Relaxed crystal structures

Ni3ZnC (Pm-3m), relaxed in PBEsol:
{"group": "Pm-3m", "cell": {"a": 3.72}, "sites": [["Ni", "3c", 0, 0.5, 0.5], ["Zn", "1a", 0, 0, 0], ["C", "1b", 0.5, 0.5, 0.5]]}

Hf4ZnC2N (R-3m), relaxed in r2SCAN:
{"group": "R-3m", "cell": {"a": 3.248, "c": 36.525}, "sites": [["Hf", "6c", 0, 0, 0.1296], ["Hf", "6c", 0, 0, 0.3924], ["Zn", "3a", 0, 0, 0], ["C", "6c", 0, 0, 0.2392], ["N", "3b", 0, 0, 0.5]]}

TiV2MoZn2C2 (P3m1), relaxed in r2SCAN:
{"group": "P3m1", "cell": {"a": 2.97, "c": 13.218}, "sites": [["Ti", "1a", 0, 0, 0], ["V", "1a", 0, 0, 0.3316], ["V", "1b", "1/3", "2/3", 0.4925], ["Mo", "1b", "1/3", "2/3", 0.8203], ["Zn", "1a", 0, 0, 0.6529], ["Zn", "1b", "1/3", "2/3", 0.1692], ["C", "1c", "2/3", "1/3", 0.4119], ["C", "1c", "2/3", "1/3", 0.913]]}

Hf4ZnC2N (P63/mmc), relaxed in r2SCAN:
{"group": "P6_3/mmc", "cell": {"a": 3.25, "c": 24.646}, "sites": [["Hf", "4f", "1/3", "2/3", 0.0544], ["Hf", "4e", 0, 0, 0.1586], ["Zn", "2c", "1/3", "2/3", 0.25], ["C", "4f", "2/3", "1/3", 0.1079], ["N", "2a", 0, 0, 0]]}

Hf4GaC2N (R-3m), no spin, relaxed in r2SCAN:
{"group": "R-3m", "cell": {"a": 3.254, "c": 36.621}, "sites": [["Hf", "6c", 0, 0, 0.1298], ["Hf", "6c", 0, 0, 0.3932], ["Ga", "3a", 0, 0, 0], ["C", "6c", 0, 0, 0.239], ["N", "3b", 0, 0, 0.5]]}

Hf4GaC2N (P63/mmc), no spin, relaxed in r2SCAN:
{"group": "P6_3/mmc", "cell": {"a": 3.257, "c": 24.452}, "sites": [["Hf", "4f", "1/3", "2/3", 0.0549], ["Hf", "4e", 0, 0, 0.1594], ["Ga", "2c", "1/3", "2/3", 0.25], ["C", "4f", "2/3", "1/3", 0.1085], ["N", "2a", 0, 0, 0]]}
